Relaxed surfaces of Cu2ZnGeSeS3 (Cm)

Miller indices refer to the conventional cell with roughly a = 7.7 Å, b = 7.6 Å, c = 6.6 Å, beta = 125.4°. A slab's termination, or an adsorbate's site, needn't be the most stable one. Unless it was free, the lattice is the bulk crystal's, which may come from another functional.

A (001) slab (6 Cu, 3 Ge, 9 S, 3 Se and 3 Zn atoms), relaxed in r2SCAN with the first 10 atoms held:
24
Lattice="5.3514 0 0 -0.0388 5.3512 0 0 0 30.296" pbc="T T F"
Cu 1.395 1.437 12.455
Cu 3.886 3.946 12.455
S 2.708 0.06 13.702
S 5.272 2.643 13.702
Zn 1.257 4.065 15.034
Ge 4.012 1.33 15.06
S 5.297 0.054 16.413
Se 2.663 2.669 16.485
Cu 1.213 1.287 17.841
Cu 4.034 4.129 17.841
Cu 1.335 1.314 8.019
S 5.28 2.862 8.277
S 2.719 5.133 8.281
Zn 3.973 1.365 9.606
Ge 1.329 3.991 9.669
S 2.616 2.704 11.028
Se -0.011 5.335 11.11
S 0.003 2.743 19.085
S 2.557 5.35 19.087
Ge 1.305 4.023 20.44
Zn 3.964 1.384 20.467
S 2.74 2.923 21.795
Se 5.161 5.147 21.956
Cu 1.341 1.411 22.17

A (010) slab (6 Cu, 3 Ge, 9 S, 3 Se and 3 Zn atoms), relaxed in r2SCAN:
24
Lattice="6.5762 0 0 -2.217 6.2199 0 0 0 25.3196" pbc="T T F"
S 4.472 3.912 6.914
Cu 2.511 3.668 7.636
Se 5.519 0.759 8.629
Ge 5.243 3.129 8.774
S 0.854 3.895 8.926
Zn 1.238 6.106 9.369
Cu 2.144 3.106 10.633
S 4.274 3.889 10.707
Cu 4.164 6.193 10.746
S 1.996 0.827 10.855
Ge 3.144 0.07 12.66
S 5.328 0.715 12.66
Zn 5.305 3.078 12.66
Se 1.049 3.912 12.66
S 1.996 0.827 14.464
S 4.274 3.889 14.612
Cu 4.164 6.193 14.574
Cu 2.144 3.106 14.687
Zn 1.238 6.106 15.951
S 0.854 3.895 16.393
Ge 5.243 3.129 16.545
Se 5.519 0.759 16.691
Cu 2.511 3.668 17.684
S 4.472 3.912 18.406

A (001) slab (6 Cu, 3 Ge, 9 S, 3 Se and 3 Zn atoms), relaxed in r2SCAN with the first 8 atoms held:
24
Lattice="5.3514 0 0 -0.0388 5.3512 0 0 0 28.9432" pbc="T T F"
S 5.297 0.054 12.455
Se 2.663 2.669 12.527
Cu 1.213 1.287 13.883
Cu 4.034 4.129 13.883
S -0.003 2.752 15.13
S 2.56 5.335 15.13
Zn 3.935 1.406 16.462
Ge 1.3 4.022 16.488
Se 0.52 4.796 7.189
S 2.111 3.217 7.285
Cu 1.381 1.387 8.396
Cu 3.936 3.961 8.396
S 2.753 0.085 9.739
S 5.247 2.597 9.739
Zn 1.259 4.062 11.035
Ge 4.01 1.332 11.115
S 2.589 2.742 17.835
Se 5.338 0.013 17.922
Cu 1.407 1.452 19.287
Cu 3.871 3.934 19.287
S 2.749 0.08 20.543
S 5.252 2.602 20.543
Zn 0.654 4.663 21.227
Ge 4.339 1.005 22.011

A (021) slab (8 Cu, 4 Ge, 12 S, 4 Se and 4 Zn atoms), relaxed in r2SCAN with the first 16 atoms held:
32
Lattice="6.574 0 0 -0.0271 7.5954 0 0 0 24.2706" pbc="T T F"
Zn 4.27 1.865 10.19
Cu 1.136 3.803 10.159
Ge 4.277 5.747 10.204
Cu 1.015 0.004 10.351
S 2.121 5.708 10.916
S 2.059 1.91 11.023
Se 5.451 3.85 11.021
S 5.379 7.562 10.98
Cu 5.534 7.593 13.247
Ge 2.128 1.941 13.293
Zn 2.094 5.655 13.278
Cu 5.413 3.794 13.439
S 6.546 1.903 14.005
Se 3.302 0.045 14.11
S 3.23 3.757 14.069
S 6.457 5.7 14.112
Ge 6.385 1.996 6.611
Cu 3.3 0.072 7.645
Cu 3.142 3.77 7.709
Zn 6.506 5.664 7.704
S 4.367 1.957 7.849
S 0.969 3.701 7.84
Se 0.998 0.153 7.852
S 4.214 5.703 7.918
Cu 3.349 3.777 16.423
Ge 6.5 5.73 16.423
Zn 6.464 1.86 16.457
Cu 3.254 0 16.581
S 4.281 1.889 17.108
S 4.364 5.693 17.097
S 1 7.532 17.185
Se 1.067 3.852 17.313

A (100) slab (8 Cu, 4 Ge, 12 S, 4 Se and 4 Zn atoms), relaxed in r2SCAN with the first 16 atoms held:
32
Lattice="6.5762 0 0 0 7.5405 0 0 0 24.3121" pbc="T T F"
Zn 5.354 0 10.214
Cu 2.181 2.002 10.18
Cu 2.181 5.538 10.18
Ge 5.424 3.77 10.268
Se 1.103 0 11.003
S 4.294 1.951 11.022
S 0.995 3.77 10.975
S 4.294 5.59 11.022
Cu 4.361 1.768 13.29
Zn 0.957 3.77 13.324
Cu 4.361 5.773 13.29
Ge 1.027 0 13.378
S 3.175 0 14.085
S 6.474 1.82 14.132
Se 3.282 3.77 14.113
S 6.474 5.721 14.132
Ge 3.267 0 6.637
Cu 0.016 1.707 7.682
Zn 3.097 3.77 7.728
Cu 0.016 5.834 7.682
Se 5.495 3.77 7.846
S 5.27 0 7.882
S 2.168 1.754 7.867
S 2.168 5.786 7.867
Zn 3.209 0 16.543
Cu 6.476 1.981 16.508
Ge 3.191 3.77 16.534
Cu 6.476 5.559 16.508
S 5.325 3.77 17.246
Se 5.475 0 17.333
S 2.092 1.961 17.253
S 2.092 5.579 17.253

A (010) slab (12 Cu, 6 Ge, 18 S, 6 Se and 6 Zn atoms), relaxed in r2SCAN:
48
Lattice="7.5954 0 0 0.0468 10.7707 0 0 0 25.6854" pbc="T T F"
S 1.993 9.558 7.121
S 5.729 9.469 7.3
Cu 0.081 10.389 7.616
Cu 3.836 10.498 7.745
Ge 1.993 3.222 8.756
Se 3.889 6.666 8.93
Zn 1.907 8.165 8.936
Se 0.121 1.492 9.009
S 3.711 1.522 9.028
S 7.58 6.794 8.989
Ge 5.77 8.101 9.074
Zn 5.657 2.474 9.586
Cu 3.816 0.064 10.796
Cu 0.056 5.446 10.802
S 1.915 4.145 10.924
S 5.742 9.516 10.899
Cu 7.579 0.079 10.993
Cu 3.776 5.456 11.001
S 1.947 9.563 10.951
S 5.72 4.195 11.098
Ge 1.973 8.222 12.745
Se 3.852 1.384 12.838
S 7.546 1.444 12.843
Zn 1.858 2.843 12.841
Se 0.078 6.77 12.848
S 3.772 6.829 12.842
Zn 5.679 8.228 12.844
Ge 5.747 2.837 12.94
S 1.946 9.581 14.588
Cu 7.55 0.071 14.685
S 5.721 4.178 14.735
Cu 3.804 5.465 14.692
S 1.92 4.13 14.786
S 5.736 9.53 14.762
Cu 3.83 0.06 14.883
Cu 0.042 5.449 14.89
Zn 1.883 7.859 16.1
Ge 1.949 2.716 16.611
S 3.759 1.409 16.696
Zn 5.681 2.779 16.75
Se 3.943 6.878 16.676
S 7.532 6.907 16.657
Se 0.068 1.281 16.756
Ge 5.815 8.608 16.929
Cu 7.611 5.112 17.941
Cu 3.855 5.004 18.069
S 1.908 4.083 18.385
S 5.767 4.173 18.564
